Relaxed point defects in SeBi2Ca4 (I-42d)

Each is one defect in a periodic cell, named by the atoms that it adds and removes. Nearby atoms may have rearranged, and its site needn't be the most stable one. Unless it was free, the lattice is the bulk crystal's, which may come from another functional.

One interstitial H atom (Bi16Ca32HSe8, charge +1), loosely relaxed in r2SCAN+rVV10:
57
Lattice="-9.3294 9.3294 0 9.3294 9.3294 0 0 9.3294 -9.5353" pbc="T T T"
Ca -6.368 17.958 -9.06
Ca -2.935 19.335 -9.077
Ca 2.947 17.958 -8.992
Ca 6.413 19.335 -9.048
Bi -3.485 16.345 -8.389
Bi 5.839 16.337 -8.4
Bi 3.476 20.959 -8.363
Bi 3.446 11.633 -8.302
Ca -2.965 13.339 -7.705
Ca -6.402 14.587 -7.68
Ca 2.921 14.655 -7.657
Ca -2.952 22.658 -7.7
Se -0.038 14.037 -7.231
Se -0.022 23.343 -7.165
H 1.191 8.911 -6.903
Ca -0.726 7.593 -6.67
Ca 0.594 11.195 -6.704
Ca -0.638 16.951 -6.704
Ca 0.673 20.405 -6.683
Bi -2.361 10.531 -5.982
Bi 2.329 17.455 -5.954
Bi -2.319 19.866 -6.014
Bi -6.877 17.322 -5.865
Ca -5.35 11.085 -5.268
Ca 5.323 16.946 -5.311
Ca -3.815 17.031 -5.309
Ca 4.023 11.096 -5.237
Se -4.736 14.138 -4.862
Se 4.665 14.016 -4.773
Ca 7.575 13.331 -4.294
Ca -1.76 13.352 -4.298
Ca 1.733 14.67 -4.264
Ca -7.688 14.612 -4.233
Bi 1.173 11.644 -3.651
Bi -1.199 7.015 -3.594
Bi -1.163 16.337 -3.596
Bi 1.175 20.969 -3.605
Ca -1.774 10.017 -2.925
Ca 1.715 17.978 -2.892
Ca -1.737 19.342 -2.929
Ca 1.651 8.672 -2.767
Se 4.633 9.324 -2.544
Se -4.694 9.335 -2.383
Ca -4.027 15.734 -1.958
Ca -4.015 6.388 -1.922
Ca 3.978 12.261 -1.89
Ca -5.371 12.246 -1.832
Bi 2.327 5.829 -1.202
Bi -2.354 12.798 -1.238
Bi 6.981 12.776 -1.228
Bi 2.319 15.152 -1.196
Ca 0.659 12.254 -0.561
Ca 0.655 2.936 -0.544
Ca -0.689 6.367 -0.518
Ca -0.688 15.716 -0.529
Se -9.311 9.322 -0.008
Se 0.023 9.319 -0.048
